Relaxed structures from a DFT study of CH3CH(CH3)O adsorbed on Si-terminated C54-TiSi2(111)

They can include metastable forms and reference structures, such as a clean host or a free molecule. Learned potentials proposed many of the starting structures, and made any amorphous part.

A slab (C3H7OSi48Ti24), relaxed in rev-vdW-DF2 with the first 30 atoms held:
83
Lattice="11.8869 0 0 -3.2621 11.4608 0 0 0 25" pbc="T T F"
Si 0.07 2.651 6
Si 6.014 2.651 6
Si 2.945 6.471 6
Si 8.889 6.471 6
Si -0.123 10.292 6
Si 5.82 10.292 6
Si 3.042 1.896 6.934
Si 8.986 1.896 6.934
Si -0.026 5.716 6.934
Si 5.917 5.716 6.934
Si 2.849 9.536 6.934
Si 8.792 9.536 6.934
Ti 5.072 0.384 7.256
Ti 11.016 0.384 7.256
Ti 2.004 4.204 7.256
Ti 7.947 4.204 7.256
Ti -1.065 8.024 7.256
Ti 4.879 8.024 7.256
Ti -0.968 3.448 8.19
Ti 4.975 3.448 8.19
Ti 1.907 7.269 8.19
Ti 7.85 7.269 8.19
Ti -1.162 11.089 8.19
Ti 4.782 11.089 8.19
Si 1.062 1.936 8.512
Si 7.005 1.936 8.512
Si 3.937 5.757 8.512
Si 9.88 5.757 8.512
Si 0.868 9.577 8.512
Si 6.812 9.577 8.512
Si 0.926 5.021 9.448
Si 3.994 1.209 9.455
Si 9.94 1.199 9.456
Si 6.879 5.036 9.455
Si -2.141 8.845 9.46
Si 3.799 8.858 9.45
Si 8.869 3.447 9.734
Si 2.911 3.454 9.719
Si -0.148 7.264 9.72
Si 5.786 7.277 9.741
Si 2.724 11.099 9.72
Si 8.673 11.088 9.729
Si 5.903 2.692 10.545
Si -0.258 10.345 10.538
Si 5.693 10.316 10.541
Si -0.063 2.687 10.555
Si 8.779 6.522 10.551
Si 2.838 6.562 10.587
Ti 1.988 1.177 11.124
Ti 7.941 1.174 11.121
Ti -1.06 5.004 11.125
Ti 4.869 5.006 11.108
Ti 1.773 8.846 11.073
Ti 7.74 8.819 11.133
Ti 4.933 0.434 11.893
Ti 10.883 0.439 11.893
Ti 1.863 4.217 11.909
Ti 7.817 4.252 11.903
Ti -1.173 8.065 11.902
Ti 4.732 8.071 11.966
Si 3.837 2.714 12.215
Si 0.864 6.584 12.209
Si 6.733 6.551 12.213
Si 3.628 10.383 12.231
Si 9.775 2.742 12.26
Si -2.309 10.374 12.253
Si 0.222 2.586 12.925
Si 6.168 2.582 12.91
Si 3.23 6.067 12.93
Si 9.063 6.395 12.913
Si 0.032 10.228 12.896
Si 5.961 10.284 12.896
O 3.932 7.288 13.899
H 2.918 8.92 14.664
C 3.403 8.013 15.071
H 1.509 6.94 15.182
H 5.342 8.94 15.344
C 2.385 7.162 15.808
C 4.595 8.384 15.929
H 2.836 6.214 16.14
H 5.072 7.48 16.336
H 2.035 7.707 16.697
H 4.27 9.02 16.765

A slab (C3H7OSi48Ti24), relaxed in rev-vdW-DF2 with the first 30 atoms held:
83
Lattice="11.8869 0 0 -3.2621 11.4608 0 0 0 25" pbc="T T F"
Si 0.07 2.651 6
Si 6.014 2.651 6
Si 2.945 6.471 6
Si 8.889 6.471 6
Si -0.123 10.292 6
Si 5.82 10.292 6
Si 3.042 1.896 6.934
Si 8.986 1.896 6.934
Si -0.026 5.716 6.934
Si 5.917 5.716 6.934
Si 2.849 9.536 6.934
Si 8.792 9.536 6.934
Ti 5.072 0.384 7.256
Ti 11.016 0.384 7.256
Ti 2.004 4.204 7.256
Ti 7.947 4.204 7.256
Ti -1.065 8.024 7.256
Ti 4.879 8.024 7.256
Ti -0.968 3.448 8.19
Ti 4.975 3.448 8.19
Ti 1.907 7.269 8.19
Ti 7.85 7.269 8.19
Ti -1.162 11.089 8.19
Ti 4.782 11.089 8.19
Si 1.062 1.936 8.512
Si 7.005 1.936 8.512
Si 3.937 5.757 8.512
Si 9.88 5.757 8.512
Si 0.868 9.577 8.512
Si 6.812 9.577 8.512
Si 3.995 1.201 9.448
Si 9.947 1.216 9.455
Si 0.928 5.025 9.46
Si 6.868 5.038 9.451
Si -2.14 8.84 9.456
Si 3.8 8.85 9.455
Si 2.92 3.444 9.72
Si 8.855 3.457 9.742
Si -0.146 7.268 9.729
Si 5.792 7.279 9.72
Si 2.717 11.095 9.719
Si 8.675 11.088 9.733
Si 2.81 6.525 10.538
Si 8.762 6.497 10.541
Si 5.71 10.333 10.545
Si -0.04 2.701 10.551
Si 5.906 2.742 10.586
Si -0.257 10.328 10.555
Ti 2.009 1.185 11.125
Ti 7.937 1.186 11.109
Ti -1.079 4.999 11.134
Ti 4.841 5.027 11.073
Ti 1.794 8.818 11.124
Ti 7.747 8.815 11.12
Ti 4.932 0.398 11.908
Ti 10.885 0.432 11.903
Ti 1.895 4.245 11.902
Ti -1.197 8.08 11.893
Ti 4.739 8.075 11.893
Ti 7.8 4.251 11.966
Si 9.8 2.732 12.215
Si 3.933 2.764 12.208
Si 6.697 6.564 12.229
Si 3.644 10.355 12.216
Si 0.76 6.554 12.253
Si -2.305 10.383 12.26
Si 6.299 2.248 12.93
Si 0.244 2.575 12.912
Si 3.101 6.408 12.896
Si 9.03 6.463 12.895
Si 0.029 10.226 12.925
Si 5.974 10.223 12.91
O 6.995 3.47 13.902
H 5.942 5.087 14.649
C 6.446 4.195 15.065
H 4.577 3.078 15.183
H 8.358 5.177 15.34
C 5.446 3.329 15.808
C 7.626 4.601 15.924
H 5.919 2.396 16.153
H 8.126 3.712 16.335
H 5.08 3.875 16.69
H 7.281 5.23 16.758

A slab (C3H7OSi48Ti24), relaxed in rev-vdW-DF2 with the first 30 atoms held:
83
Lattice="11.8869 0 0 -3.2621 11.4608 0 0 0 25" pbc="T T F"
Si 0.07 2.651 6
Si 6.014 2.651 6
Si 2.945 6.471 6
Si 8.889 6.471 6
Si -0.123 10.292 6
Si 5.82 10.292 6
Si 3.042 1.896 6.934
Si 8.986 1.896 6.934
Si -0.026 5.716 6.934
Si 5.917 5.716 6.934
Si 2.849 9.536 6.934
Si 8.792 9.536 6.934
Ti 5.072 0.384 7.256
Ti 11.016 0.384 7.256
Ti 2.004 4.204 7.256
Ti 7.947 4.204 7.256
Ti -1.065 8.024 7.256
Ti 4.879 8.024 7.256
Ti -0.968 3.448 8.19
Ti 4.975 3.448 8.19
Ti 1.907 7.269 8.19
Ti 7.85 7.269 8.19
Ti -1.162 11.089 8.19
Ti 4.782 11.089 8.19
Si 1.062 1.936 8.512
Si 7.005 1.936 8.512
Si 3.937 5.757 8.512
Si 9.88 5.757 8.512
Si 0.868 9.577 8.512
Si 6.812 9.577 8.512
Si 3.983 1.228 9.449
Si 9.941 1.214 9.451
Si 0.926 5.033 9.456
Si 6.869 5.027 9.457
Si -2.146 8.854 9.453
Si 3.802 8.854 9.471
Si 2.915 3.463 9.738
Si 8.864 3.454 9.728
Si -0.157 7.266 9.724
Si 5.793 7.273 9.734
Si 8.677 11.102 9.735
Si 2.691 11.104 9.757
Si -0.042 2.704 10.54
Si 5.893 2.683 10.528
Si 2.824 6.517 10.54
Si 8.765 6.517 10.536
Si -0.235 10.351 10.511
Si 5.737 10.353 10.501
Ti 1.997 1.177 11.139
Ti 7.956 1.179 11.13
Ti -1.079 5.005 11.118
Ti 4.863 4.996 11.13
Ti 1.787 8.814 11.105
Ti 7.739 8.818 11.118
Ti 10.867 0.471 11.88
Ti 1.844 4.278 11.897
Ti 7.824 4.284 11.883
Ti -1.226 8.088 11.879
Ti 4.738 8.088 11.902
Ti 4.912 0.454 11.991
Si 3.779 2.756 12.278
Si 9.745 2.759 12.27
Si 0.732 6.582 12.258
Si 6.676 6.559 12.253
Si -2.388 10.38 12.281
Si 3.597 10.358 12.384
Si 5.973 10.238 12.843
Si 0.193 2.62 12.902
Si 6.092 2.732 12.872
Si 3.073 6.435 12.898
Si 9.015 6.438 12.899
Si -0.086 10.253 12.853
O 2.859 11.162 13.748
H 1.716 9.751 14.762
C 2.41 10.58 15.011
H 4.1 0.606 15.175
H 4.096 9.221 15.219
C 4.933 0.204 15.771
C 3.603 10.032 15.774
H 5.616 1.031 16.018
H 4.339 10.828 15.965
H 3.267 9.627 16.741
H 1.26 11.257 16.706

A slab (C3H7OSi48Ti24), relaxed in rev-vdW-DF2 with the first 30 atoms held:
83
Lattice="11.8869 0 0 -3.2621 11.4608 0 0 0 25" pbc="T T F"
Si 0.07 2.651 6
Si 6.014 2.651 6
Si 2.945 6.471 6
Si 8.889 6.471 6
Si -0.123 10.292 6
Si 5.82 10.292 6
Si 3.042 1.896 6.934
Si 8.986 1.896 6.934
Si -0.026 5.716 6.934
Si 5.917 5.716 6.934
Si 2.849 9.536 6.934
Si 8.792 9.536 6.934
Ti 5.072 0.384 7.256
Ti 11.016 0.384 7.256
Ti 2.004 4.204 7.256
Ti 7.947 4.204 7.256
Ti -1.065 8.024 7.256
Ti 4.879 8.024 7.256
Ti -0.968 3.448 8.19
Ti 4.975 3.448 8.19
Ti 1.907 7.269 8.19
Ti 7.85 7.269 8.19
Ti -1.162 11.089 8.19
Ti 4.782 11.089 8.19
Si 1.062 1.936 8.512
Si 7.005 1.936 8.512
Si 3.937 5.757 8.512
Si 9.88 5.757 8.512
Si 0.868 9.577 8.512
Si 6.812 9.577 8.512
Si 9.938 1.201 9.448
Si 4.003 1.216 9.455
Si 0.925 5.038 9.451
Si 6.871 5.025 9.46
Si -2.143 8.85 9.455
Si 3.803 8.84 9.456
Si 8.864 3.444 9.72
Si 2.912 3.458 9.742
Si -0.152 7.279 9.72
Si 5.798 7.268 9.729
Si 2.732 11.088 9.733
Si 8.661 11.095 9.719
Si 2.818 6.497 10.541
Si 8.753 6.525 10.538
Si -0.234 10.333 10.544
Si -0.037 2.742 10.586
Si 5.903 2.701 10.551
Si 5.687 10.328 10.554
Ti 1.994 1.187 11.11
Ti 7.952 1.185 11.125
Ti -1.103 5.027 11.072
Ti 4.865 4.999 11.134
Ti 1.804 8.815 11.12
Ti 7.737 8.818 11.124
Ti 4.942 0.432 11.903
Ti 10.875 0.398 11.908
Ti 7.839 4.245 11.901
Ti -1.204 8.075 11.893
Ti 4.746 8.08 11.893
Ti 1.856 4.252 11.966
Si 3.857 2.732 12.216
Si 9.876 2.765 12.208
Si 0.753 6.564 12.229
Si -2.3 10.355 12.216
Si 6.703 6.554 12.253
Si 3.638 10.383 12.26
Si 0.355 2.25 12.93
Si 6.187 2.576 12.912
Si 9.045 6.408 12.896
Si 3.087 6.463 12.895
Si 0.031 10.223 12.91
Si 5.972 10.227 12.925
O 1.05 3.472 13.903
H -0.005 5.093 14.641
C 0.496 4.201 15.062
H 10.512 3.088 15.176
H 2.41 5.18 15.341
C -0.508 3.339 15.804
C 1.673 4.61 15.924
H -0.039 2.406 16.153
H 2.169 3.721 16.343
H -0.876 3.889 16.682
H 1.326 5.244 16.753

A slab (C3H7OSi48Ti24), relaxed in rev-vdW-DF2 with the first 30 atoms held:
83
Lattice="11.8869 0 0 -3.2621 11.4608 0 0 0 25" pbc="T T F"
Si 0.07 2.651 6
Si 6.014 2.651 6
Si 2.945 6.471 6
Si 8.889 6.471 6
Si -0.123 10.292 6
Si 5.82 10.292 6
Si 3.042 1.896 6.934
Si 8.986 1.896 6.934
Si -0.026 5.716 6.934
Si 5.917 5.716 6.934
Si 2.849 9.536 6.934
Si 8.792 9.536 6.934
Ti 5.072 0.384 7.256
Ti 11.016 0.384 7.256
Ti 2.004 4.204 7.256
Ti 7.947 4.204 7.256
Ti -1.065 8.024 7.256
Ti 4.879 8.024 7.256
Ti -0.968 3.448 8.19
Ti 4.975 3.448 8.19
Ti 1.907 7.269 8.19
Ti 7.85 7.269 8.19
Ti -1.162 11.089 8.19
Ti 4.782 11.089 8.19
Si 1.062 1.936 8.512
Si 7.005 1.936 8.512
Si 3.937 5.757 8.512
Si 9.88 5.757 8.512
Si 0.868 9.577 8.512
Si 6.812 9.577 8.512
Si 9.938 1.2 9.448
Si 4.004 1.215 9.455
Si 0.925 5.038 9.45
Si 6.871 5.025 9.46
Si -2.143 8.849 9.455
Si 3.803 8.84 9.456
Si 8.864 3.444 9.72
Si 2.911 3.457 9.741
Si -0.152 7.279 9.72
Si 5.798 7.268 9.728
Si 2.732 11.088 9.733
Si 8.661 11.095 9.719
Si 2.819 6.497 10.541
Si 8.754 6.524 10.538
Si -0.234 10.333 10.545
Si -0.037 2.742 10.586
Si 5.904 2.701 10.551
Si 5.687 10.327 10.554
Ti 1.994 1.185 11.108
Ti 7.953 1.184 11.125
Ti -1.102 5.026 11.073
Ti 4.865 4.998 11.133
Ti 1.804 8.814 11.12
Ti 7.737 8.818 11.124
Ti 4.942 0.431 11.903
Ti 10.876 0.397 11.909
Ti 7.838 4.245 11.902
Ti -1.204 8.074 11.893
Ti 4.746 8.079 11.893
Ti 1.858 4.251 11.965
Si 3.859 2.731 12.212
Si 9.876 2.765 12.21
Si 0.754 6.563 12.23
Si -2.3 10.354 12.216
Si 6.703 6.554 12.253
Si 3.638 10.382 12.26
Si 0.353 2.252 12.93
Si 6.189 2.574 12.913
Si 9.045 6.407 12.897
Si 3.087 6.463 12.896
Si 0.031 10.222 12.911
Si 5.972 10.226 12.925
O 1.065 3.468 13.896
H 0.09 5.112 14.686
C 0.558 4.19 15.08
H 10.53 3.154 15.188
H 2.516 5.076 15.352
C -0.474 3.353 15.812
C 1.763 4.526 15.934
H -0.041 2.392 16.134
H 2.226 3.607 16.324
H -0.809 3.895 16.708
H 1.456 5.155 16.782
